Relaxed point defects in Zn2Ni3O8 (C2/m)

Each is one defect in a periodic cell, named by the atoms that it adds and removes. Nearby atoms may have rearranged, and its site needn't be the most stable one. Unless it was free, the lattice is the bulk crystal's, which may come from another functional.

One O vacancy (Ni24O63Zn16), relaxed in r2SCAN+U:
103
Lattice="2.2722 -5.5775 -9.3305 -4.5444 0 18.661 -9.6746 5.5775 -0.0282" pbc="T T T"
Ni -7.384 0 -9.338
O -1.942 -2.91 -7.656
O -6.819 -0.001 -7.553
O -2.465 -1.519 -5.282
Zn -0.759 -2.782 -5.207
O -7.345 1.282 -5.248
Zn -5.828 0 -4.853
O -0.137 -4.312 -4.051
O -4.931 -1.538 -4.12
O -3.143 -2.792 -2.929
O -8.012 0 -2.919
O -3.124 -0.001 -2.75
O -7.978 2.789 -2.725
Ni -4.259 -1.39 -2.378
Ni 0.554 -4.172 -2.319
Ni -9.109 4.175 -2.344
O -5.417 0 -2.034
O -0.575 -2.785 -1.936
O -3.596 -1.514 -0.652
O -3.596 1.513 -0.651
Zn -6.73 -0.001 -0.592
O -8.44 1.262 -0.619
O -8.428 4.316 -0.614
Zn -1.899 -2.792 -0.524
Ni -4.834 -2.772 -0.043
Ni -4.834 2.77 -0.043
Zn -2.931 -0.001 0.52
Zn -7.77 2.785 0.529
O -1.246 -4.318 0.611
O -6.075 -1.514 0.551
O -1.227 -1.262 0.614
O -6.075 1.513 0.552
O -4.214 -2.668 1.674
O -9.131 0 1.754
O -4.258 -0.001 1.911
O -9.102 2.788 1.942
Ni -0.57 -4.175 2.342
Ni -5.391 -1.372 2.281
Ni -5.391 1.371 2.281
Ni -10.238 4.173 2.32
O -1.704 -2.788 2.717
O -6.547 -0.001 2.676
O -1.691 -0.001 2.897
O -6.5 2.771 2.852
O -4.719 -1.53 4.022
O -9.571 1.255 4.046
O -4.719 1.528 4.022
Zn -3.032 -2.797 4.124
Zn -7.859 0 4.075
O -9.617 4.294 4.083
Ni -5.961 -2.776 4.622
Ni -10.811 -0.001 4.648
Ni -5.96 2.774 4.622
Ni -1.189 -0.001 4.68
O -7.201 -1.516 5.23
Zn -4.103 0 5.173
O -7.201 1.515 5.23
Zn -8.915 2.737 5.207
O -2.376 -4.316 5.275
O -2.409 -1.266 5.279
O -5.415 -2.787 6.402
O -10.264 -0.001 6.422
O -5.389 0 6.602
O -10.25 2.788 6.605
Ni -6.53 -1.386 6.967
Ni -1.719 -1.407 7.012
Ni -11.382 1.402 6.986
Ni -6.53 1.384 6.967
O -7.667 -0.001 7.342
O -2.847 -2.793 7.395
O -7.655 2.785 7.503
O -2.829 -0.001 7.576
O -5.864 -1.534 8.707
O -10.7 1.26 8.716
O -5.864 1.533 8.707
O -10.713 4.314 8.712
Zn -4.171 -2.787 8.807
Zn -8.977 0 8.753
Ni -2.278 -0.001 9.343
O -3.499 -4.316 9.944
O -8.353 -1.532 9.909
O -3.518 -1.26 9.942
Zn -5.242 0 9.874
O -8.353 1.531 9.909
Zn -10.042 2.791 9.859
O -6.571 -0.001 11.276
O -11.374 2.788 11.272
Ni -7.629 -1.429 11.63
Ni -7.629 1.428 11.63
Ni -2.842 -1.403 11.672
Ni -12.511 1.403 11.651
O -3.976 -2.79 12.048
O -3.96 -0.001 12.236
O -8.773 2.805 12.182
O -7.01 1.518 13.379
O -11.844 4.321 13.377
Zn -6.336 0 14.516
O -9.476 1.537 14.541
Zn -11.187 2.839 14.538
O -4.648 -1.263 14.606
Ni -8.803 1.389 16.284
O -9.927 2.791 16.834
O -5.09 0 16.918
